Relaxed structures from a DFT study of the etch step (*O)SiF3 + CHF3(g) → *OCHF2 + SiF4(g) (CHF3 breaking the last Si-O back bond; once the site has reacted with 2 HF) on α-cristobalite SiO2(101) with 4.9 single silanols per nm²

They can include metastable forms, forms that only their symmetry keeps from distorting, and reference structures, such as a clean host or a free molecule. Many lattices were held, and may come from another functional. Learned potentials proposed many of the starting structures, and made any amorphous part.

A slab (1 C, 2 F, 18 H, 63 O and 31 Si atoms), relaxed in r2SCAN+rVV10 with the first 40 atoms held:
115
Lattice="12.8567 0 0 -2.0524 12.6918 0 0 0 25" pbc="T T F"
H 7.08 2.814 6
H 3.353 5.987 6
H -0.375 9.16 6
H 8.755 12.333 6
H 1.73 0.184 6.474
H 10.859 3.357 6.474
H 7.132 6.53 6.474
H 3.405 9.703 6.474
O 5.86 1.102 7.332
O 2.133 4.275 7.332
O 11.262 7.448 7.332
O 7.535 10.621 7.332
Si 6.589 2.542 7.355
Si 2.862 5.715 7.355
Si -0.866 8.888 7.355
Si 8.264 12.061 7.355
Si 2.254 0.295 7.843
O 9.267 0.518 7.774
Si 11.383 3.467 7.843
O 5.539 3.691 7.774
Si 7.656 6.64 7.843
O 1.812 6.864 7.774
Si 3.929 9.813 7.843
O 10.941 10.037 7.774
O 0 2.816 7.898
O 9.129 5.989 7.898
O 5.402 9.162 7.898
O 1.675 12.335 7.898
Si 5.232 0.017 8.345
O 2.383 1.84 8.29
Si 1.505 3.19 8.345
O 11.512 5.013 8.29
Si 10.634 6.363 8.345
O 7.785 8.186 8.29
Si 6.907 9.536 8.345
O 4.058 11.358 8.29
O 7.806 2.577 8.414
O 4.078 5.75 8.414
O 0.351 8.923 8.414
O 9.481 12.096 8.414
Si 9.11 1.722 8.843
Si 10.777 11.237 8.85
O 10.408 2.681 8.866
Si 5.379 4.893 8.851
O 6.68 5.848 8.864
Si 1.65 8.065 8.853
O 2.953 9.02 8.867
O -0.774 12.189 8.866
O 1.536 3.867 9.808
O 10.671 7.032 9.811
O 6.904 10.155 9.835
O 5.249 0.603 9.855
O 5.204 4.293 10.341
O 1.443 7.485 10.347
O 10.532 10.668 10.34
O 8.966 1.15 10.353
O 0.146 2.176 11.222
O 9.106 5.458 11.194
Si 9.962 6.834 11.239
Si 4.483 0.428 11.267
Si 0.872 3.623 11.251
O 5.433 8.52 11.295
Si 6.2 9.946 11.28
O 1.618 11.712 11.261
O 3.489 1.699 11.453
O -0.189 4.798 11.573
O 8.983 8.069 11.558
O 5.122 11.116 11.59
Si 9.503 1.493 11.836
H 5.512 11.987 11.768
Si 5.667 4.515 11.877
Si 1.905 7.688 11.887
Si 11.025 10.865 11.867
O 10.932 0.835 12.141
O 7.151 3.921 12.148
O 3.368 7.066 12.133
O -0.392 10.162 12.056
O 9.599 3.065 12.152
O 5.757 6.081 12.238
O -1.632 12.429 12.23
Si 8.683 4.389 12.334
O 1.999 9.256 12.272
Si 1.131 10.614 12.345
Si 12.499 1.143 12.371
O 2.028 3.687 12.384
O 11.106 6.784 12.383
Si 4.912 7.452 12.405
O 7.377 9.999 12.392
O 5.464 0.523 12.56
Si 3.322 2.755 12.676
Si -0.431 5.913 12.727
Si 8.699 9.145 12.741
O 8.379 0.747 12.777
O 4.629 3.701 12.816
O 0.84 6.908 12.829
O 9.958 10.16 12.855
H 3.819 12.391 12.853
O -0.095 1.816 13.829
O 8.923 5.035 13.809
O 1.317 11.335 13.799
O 5.072 8.048 13.9
C 7.991 1.092 14.036
H 0.826 1.787 14.135
H 7.26 1.906 14.051
O 2.957 1.966 14.057
H 9.832 4.989 14.142
O -0.797 5.179 14.136
O 8.374 8.375 14.136
H 3.427 1.135 14.209
H 8.706 7.476 14.248
H 5.966 8.24 14.212
H -0.403 4.314 14.305
H 1.291 10.771 14.577
F 5.395 12.687 14.613
F 9.073 1.447 14.781

A slab (1 C, 2 F, 18 H, 63 O and 31 Si atoms), relaxed in r2SCAN+rVV10 with the first 40 atoms held:
115
Lattice="12.8567 0 0 -2.0524 12.6918 0 0 0 25" pbc="T T F"
H 7.08 2.814 6
H 3.353 5.987 6
H -0.375 9.16 6
H 8.755 12.333 6
H 1.73 0.184 6.474
H 10.859 3.357 6.474
H 7.132 6.53 6.474
H 3.405 9.703 6.474
O 5.86 1.102 7.332
O 2.133 4.275 7.332
O 11.262 7.448 7.332
O 7.535 10.621 7.332
Si 6.589 2.542 7.355
Si 2.862 5.715 7.355
Si -0.866 8.888 7.355
Si 8.264 12.061 7.355
Si 2.254 0.295 7.843
O 9.267 0.518 7.774
Si 11.383 3.467 7.843
O 5.539 3.691 7.774
Si 7.656 6.64 7.843
O 1.812 6.864 7.774
Si 3.929 9.813 7.843
O 10.941 10.037 7.774
O 0 2.816 7.898
O 9.129 5.989 7.898
O 5.402 9.162 7.898
O 1.675 12.335 7.898
Si 5.232 0.017 8.345
O 2.383 1.84 8.29
Si 1.505 3.19 8.345
O 11.512 5.013 8.29
Si 10.634 6.363 8.345
O 7.785 8.186 8.29
Si 6.907 9.536 8.345
O 4.058 11.358 8.29
O 7.806 2.577 8.414
O 4.078 5.75 8.414
O 0.351 8.923 8.414
O 9.481 12.096 8.414
Si 10.777 11.239 8.848
Si 9.107 1.718 8.851
O 10.407 2.677 8.864
Si 5.379 4.89 8.855
O 6.68 5.847 8.864
Si 1.65 8.065 8.853
O 2.955 9.023 8.874
O -0.772 12.189 8.867
O 5.247 0.626 9.838
O 1.55 3.862 9.81
O 10.666 7.03 9.813
O 6.892 10.164 9.831
O 5.201 4.292 10.347
O 10.542 10.665 10.337
O 8.951 1.139 10.356
O 1.45 7.496 10.352
O 0.161 2.17 11.22
O 9.121 5.454 11.212
Si 4.564 0.423 11.286
Si 0.899 3.61 11.258
Si 9.976 6.829 11.252
O 5.58 8.363 11.258
Si 6.213 9.861 11.267
O 1.755 11.669 11.289
O 3.478 1.598 11.545
O -0.148 4.796 11.589
O 8.999 8.066 11.582
H 4.143 10.499 11.637
O 5.012 10.916 11.586
Si 9.513 1.46 11.835
Si 5.692 4.442 11.885
Si 1.939 7.679 11.886
Si 11.058 10.865 11.856
O -0.347 10.168 12.017
O 10.952 0.795 12.098
O 9.651 3.043 12.113
O 7.186 3.855 12.101
O 3.409 7.055 12.091
O -1.596 12.426 12.224
Si 8.709 4.344 12.318
O 5.772 5.987 12.327
O 2.059 9.251 12.284
H 6.466 0.057 12.39
Si 12.508 1.128 12.358
O 2.059 3.654 12.388
O 11.137 6.782 12.38
Si 4.963 7.379 12.4
O 7.387 10.021 12.366
Si 1.17 10.607 12.359
O 5.638 0.557 12.481
Si 3.333 2.708 12.72
Si -0.4 5.915 12.734
Si 8.712 9.171 12.738
O 8.422 0.766 12.843
O 4.664 3.617 12.822
O 0.875 6.911 12.836
O 9.991 10.161 12.848
O -0.11 1.799 13.822
O 8.917 4.957 13.811
O 1.298 11.321 13.818
O 5.08 8.063 13.86
C 8.171 1.12 14.132
H 0.804 1.765 14.147
O 2.951 1.979 14.129
O -0.758 5.191 14.149
O 8.359 8.436 14.145
H 7.441 1.932 14.219
H 9.82 4.91 14.16
H 5.963 8.259 14.197
H 3.408 1.15 14.32
H -0.368 4.325 14.319
H 8.754 7.575 14.321
H 1.289 10.762 14.599
F 7.703 0.034 14.781
F 9.326 1.499 14.757

A slab (1 C, 2 F, 18 H, 63 O and 31 Si atoms), relaxed in r2SCAN+rVV10 with the first 40 atoms held:
115
Lattice="12.8567 0 0 -2.0524 12.6918 0 0 0 25" pbc="T T F"
H 7.08 2.814 6
H 3.353 5.987 6
H -0.375 9.16 6
H 8.755 12.333 6
H 1.73 0.184 6.474
H 10.859 3.357 6.474
H 7.132 6.53 6.474
H 3.405 9.703 6.474
O 5.86 1.102 7.332
O 2.133 4.275 7.332
O 11.262 7.448 7.332
O 7.535 10.621 7.332
Si 6.589 2.542 7.355
Si 2.862 5.715 7.355
Si -0.866 8.888 7.355
Si 8.264 12.061 7.355
Si 2.254 0.294 7.843
O 9.266 0.518 7.774
Si 11.383 3.467 7.843
O 5.539 3.691 7.774
Si 7.656 6.64 7.843
O 1.812 6.864 7.774
Si 3.929 9.813 7.843
O 10.942 10.037 7.774
O 0 2.816 7.898
O 9.129 5.989 7.898
O 5.402 9.162 7.898
O 1.675 12.335 7.898
Si 5.232 0.017 8.345
O 2.383 1.84 8.29
Si 1.505 3.19 8.345
O 11.512 5.013 8.29
Si 10.634 6.363 8.345
O 7.785 8.186 8.29
Si 6.907 9.536 8.345
O 4.058 11.358 8.29
O 7.806 2.577 8.414
O 4.078 5.75 8.414
O 0.351 8.923 8.414
O 9.48 12.096 8.414
Si 9.107 1.722 8.846
Si 10.777 11.237 8.848
O 10.409 2.674 8.87
Si 5.379 4.892 8.853
O 6.679 5.85 8.863
Si 1.651 8.066 8.854
O 2.954 9.021 8.865
O -0.775 12.19 8.866
O 1.533 3.874 9.805
O 10.658 7.04 9.809
O 6.936 10.157 9.83
O 5.269 0.597 9.857
O 5.205 4.294 10.34
O 10.536 10.659 10.333
O 8.934 1.132 10.356
O 1.454 7.497 10.353
H 5.387 12.011 11.006
O 0.114 2.22 11.225
O 9.094 5.489 11.213
Si 9.951 6.86 11.242
Si 4.506 0.465 11.283
Si 0.867 3.655 11.252
O 5.432 8.568 11.343
Si 6.205 9.982 11.263
O 1.631 11.755 11.288
O 5.134 11.19 11.448
O 3.494 1.726 11.454
O -0.174 4.85 11.568
O 8.98 8.11 11.557
Si 9.502 1.489 11.835
Si 5.673 4.531 11.876
Si 1.915 7.721 11.892
Si 11.041 10.884 11.853
O 10.936 0.833 12.147
O 9.607 3.072 12.074
O 7.152 3.938 12.141
O 3.374 7.093 12.15
O -0.378 10.186 12.053
O 5.766 6.106 12.208
O -1.617 12.454 12.177
Si 8.687 4.383 12.33
O 2.018 9.291 12.265
Si 12.506 1.158 12.36
O 2.016 3.698 12.39
O 11.103 6.823 12.38
Si 4.92 7.466 12.425
O 7.37 10.063 12.392
Si 1.145 10.646 12.361
O 5.498 0.621 12.546
Si 3.327 2.784 12.678
Si -0.428 5.962 12.723
Si 8.695 9.194 12.73
H 4.127 12.654 12.729
O 8.429 0.773 12.841
O 4.614 3.751 12.816
O 0.84 6.957 12.836
O 9.956 10.207 12.849
O -0.084 1.784 13.835
O 8.955 4.992 13.813
O 1.301 11.338 13.827
O 5.089 8.029 13.931
H 7.518 12.243 14.048
C 8.707 0.222 14.051
H 0.841 1.764 14.132
O 2.965 1.998 14.061
H 9.871 4.957 14.128
O -0.798 5.235 14.134
O 8.35 8.446 14.132
H 5.986 8.209 14.241
H 3.497 1.217 14.26
H 8.757 7.59 14.308
H -0.319 4.432 14.37
F 5.555 12.222 14.444
H 1.372 10.757 14.589
F 8.911 1.201 14.973

A slab (1 C, 2 F, 18 H, 63 O and 31 Si atoms), relaxed in r2SCAN+rVV10 with the first 40 atoms held:
115
Lattice="12.8567 0 0 -2.0524 12.6918 0 0 0 25" pbc="T T F"
H 7.08 2.814 6
H 3.353 5.987 6
H -0.375 9.16 6
H 8.755 12.333 6
H 1.73 0.184 6.474
H 10.859 3.357 6.474
H 7.132 6.53 6.474
H 3.405 9.703 6.474
O 5.86 1.102 7.332
O 2.133 4.275 7.332
O 11.262 7.448 7.332
O 7.535 10.621 7.332
Si 6.589 2.542 7.355
Si 2.862 5.715 7.355
Si -0.866 8.888 7.355
Si 8.264 12.061 7.355
Si 2.254 0.295 7.843
O 9.267 0.518 7.774
Si 11.383 3.467 7.843
O 5.539 3.691 7.774
Si 7.656 6.64 7.843
O 1.812 6.864 7.774
Si 3.929 9.813 7.843
O 10.941 10.037 7.774
O 0 2.816 7.898
O 9.129 5.989 7.898
O 5.402 9.162 7.898
O 1.675 12.335 7.898
Si 5.232 0.017 8.345
O 2.383 1.84 8.29
Si 1.505 3.19 8.345
O 11.512 5.013 8.29
Si 10.634 6.363 8.345
O 7.785 8.186 8.29
Si 6.907 9.536 8.345
O 4.058 11.358 8.29
O 7.806 2.577 8.414
O 4.078 5.75 8.414
O 0.351 8.923 8.414
O 9.481 12.096 8.414
Si 9.107 1.72 8.848
Si 10.776 11.238 8.849
O 10.408 2.673 8.868
Si 5.379 4.892 8.852
O 6.678 5.85 8.861
Si 1.651 8.066 8.856
O 2.954 9.022 8.864
O -0.774 12.189 8.865
O 1.54 3.873 9.805
O 10.665 7.05 9.804
O 6.936 10.153 9.831
O 5.263 0.601 9.855
O 5.206 4.289 10.339
O 10.525 10.675 10.34
O 8.934 1.126 10.357
O 1.459 7.506 10.36
H 5.467 12.044 10.939
O 0.112 2.228 11.225
Si 0.869 3.659 11.25
O 9.047 5.55 11.195
Si 9.944 6.894 11.232
Si 4.509 0.449 11.282
O 5.381 8.616 11.348
Si 6.203 10.003 11.265
O 1.608 11.754 11.269
O 5.175 11.257 11.423
O 3.524 1.721 11.492
O 8.995 8.158 11.543
O -0.168 4.858 11.558
Si 9.487 1.544 11.831
Si 5.668 4.553 11.872
Si 1.898 7.737 11.906
Si 11.012 10.906 11.865
O 9.62 3.138 11.992
O -0.409 10.2 12.065
O 10.909 0.876 12.153
O 7.148 3.964 12.156
O 5.749 6.133 12.172
O 3.357 7.121 12.188
O -1.647 12.476 12.195
Si 8.686 4.425 12.304
O 1.986 9.309 12.279
Si 12.479 1.184 12.369
O 2.024 3.702 12.384
O 11.09 6.822 12.373
Si 4.909 7.493 12.429
O 7.351 10.055 12.401
Si 1.113 10.665 12.357
O 5.534 0.512 12.532
H 4.169 12.518 12.538
Si 3.333 2.796 12.694
Si -0.44 5.961 12.717
Si 8.685 9.211 12.739
O 8.347 0.922 12.824
O 4.619 3.77 12.825
O 0.819 6.966 12.84
O 9.938 10.23 12.867
O -0.099 1.835 13.833
O 8.971 5.008 13.794
O 1.262 11.393 13.81
O 5.123 8.031 13.938
H 0.825 1.81 14.129
O 2.976 2.017 14.083
H 9.889 4.96 14.102
O -0.814 5.213 14.117
O 8.347 8.424 14.122
C 8.27 0.997 14.175
H 3.423 1.173 14.227
H 6.028 8.219 14.221
H -0.385 4.37 14.309
H 8.761 7.567 14.278
H 7.298 1.377 14.5
H 1.144 10.848 14.592
F 9.255 1.808 14.668
F 6.418 12.461 14.708
